Relaxed structures: Pd5Te

Films of Pd5Te were cut with (010) or (110) faces. Each has the bulk's composition, and bare surfaces. The in-plane lattice was held at the bulk's, and all atoms relaxed.

Pd5Te (C2/m), relaxed in r2SCAN:
{"group": "C2/m", "cell": {"a": 5.723, "b": 7.935, "c": 8.637, "beta": 96.7}, "sites": [["Pd", "4g", 0, 0.1971, 0], ["Pd", "4i", 0.1661, 0.5, 0.1474], ["Pd", "4i", 0.2414, 0.5, 0.4864], ["Pd", "8j", 0.023, 0.2386, 0.6679], ["Te", "4i", 0.235, 0, 0.2093]]}

Pd5Te (C2/m), relaxed in PBEsol:
{"group": "C2/m", "cell": {"a": 5.648, "b": 7.901, "c": 8.519, "beta": 96.13}, "sites": [["Pd", "4g", 0, 0.2026, 0], ["Pd", "4i", 0.1744, 0.5, 0.1484], ["Pd", "4i", 0.2424, 0.5, 0.4867], ["Pd", "8j", 0.0217, 0.2402, 0.6673], ["Te", "4i", 0.2348, 0, 0.205]]}

The (010) surface of Pd5Te (C2/m), 7.9 Å film, relaxed in r2SCAN:
24
Lattice="8.6365 -0.0436 0 -0.6394 5.6866 0 0 0 20.7458" pbc="T T F"
Pd 2.579 2.684 6.747
Pd 5.418 2.959 6.747
Pd -0.32 2.843 6.98
Te 6.618 1.361 8.301
Te 1.379 4.283 8.301
Pd 1.132 0.954 8.447
Pd 6.865 4.689 8.447
Pd 4.021 1.293 8.5
Pd 3.976 4.35 8.5
Pd -0.32 2.843 9.88
Pd 2.496 2.733 10.235
Pd 5.501 2.91 10.235
Pd 5.821 0.066 10.51
Pd 2.176 5.577 10.51
Pd 0 0 10.866
Pd 4.296 1.507 12.246
Pd 3.701 4.136 12.246
Pd 7.185 1.846 12.299
Pd 0.813 3.797 12.299
Te 1.699 1.439 12.445
Te 6.298 4.204 12.445
Pd 0 0 13.766
Pd 5.738 0.116 13.999
Pd 2.259 5.527 13.999

The (010) surface of Pd5Te (C2/m), 7.9 Å film, relaxed in PBEsol:
24
Lattice="8.5184 -0.0003 0 -0.6025 5.6153 0 0 0 20.7458" pbc="T T F"
Pd 2.558 2.676 6.741
Pd 5.358 2.939 6.741
Pd -0.301 2.808 6.963
Te 6.565 1.388 8.32
Te 1.351 4.227 8.32
Pd 1.129 0.976 8.452
Pd 3.971 1.305 8.494
Pd 3.945 4.31 8.494
Pd 6.787 4.639 8.452
Pd -0.301 2.808 9.918
Pd 2.491 2.713 10.253
Pd 5.425 2.902 10.253
Pd 5.727 0.094 10.493
Pd 2.189 5.521 10.493
Pd 0 0 10.827
Pd 4.246 1.502 12.252
Pd 7.088 1.831 12.294
Pd 0.828 3.784 12.294
Pd 3.669 4.113 12.252
Te 1.652 1.42 12.426
Te 6.263 4.195 12.426
Pd 0 0 13.783
Pd 5.659 0.132 14.004
Pd 2.256 5.483 14.004

The (110) surface of Pd5Te (C2/m), 9.2 Å film, relaxed in r2SCAN:
24
Lattice="8.6365 -0.0252 0 -0.3197 4.8815 0 0 0 20.2998" pbc="T T F"
Te 6.577 4.1 6.507
Pd 5.587 1.626 6.569
Pd -0.069 1.229 6.654
Pd 2.744 1.452 6.763
Pd 3.939 4.008 6.77
Pd 1.096 3.794 7.108
Pd 7.394 2.745 8.588
Pd 6.049 0.126 8.874
Te 1.978 2.333 9.039
Pd 4.558 2.44 9.006
Pd 2.849 4.815 9.179
Pd 0.264 0.346 9.291
Pd 0.337 2.86 11.008
Pd 6.069 3.247 11.121
Pd 4.68 0.741 11.294
Te 7.26 0.849 11.261
Pd 3.188 3.055 11.425
Pd 1.843 0.436 11.712
Pd 7.822 4.269 13.192
Pd 6.494 1.729 13.537
Pd 4.979 4.055 13.529
Pd 0.67 1.977 13.646
Pd 3.65 1.556 13.73
Te 2.341 3.962 13.793

The (110) surface of Pd5Te (C2/m), 9.2 Å film, relaxed in PBEsol:
24
Lattice="8.5184 -0.0002 0 -0.3013 4.8465 0 0 0 20.2998" pbc="T T F"
Pd 5.552 1.627 6.618
Te 6.583 4.073 6.555
Pd -0.043 1.269 6.67
Pd 2.746 1.459 6.793
Pd 3.933 3.987 6.801
Pd 1.104 3.801 7.09
Pd 7.313 2.709 8.648
Pd 5.976 0.124 8.891
Te 1.923 2.339 9.04
Pd 4.504 2.431 9.019
Pd 2.833 4.793 9.175
Pd 0.271 0.318 9.274
Pd 0.331 2.868 11.026
Pd 5.987 3.239 11.125
Pd 4.617 0.754 11.281
Te 7.198 0.846 11.26
Pd 3.145 3.062 11.409
Pd 1.808 0.477 11.652
Pd 7.715 4.231 13.21
Pd 6.375 1.727 13.507
Pd 4.887 4.045 13.499
Pd 0.646 1.917 13.63
Pd 3.569 1.558 13.682
Te 2.236 3.959 13.745
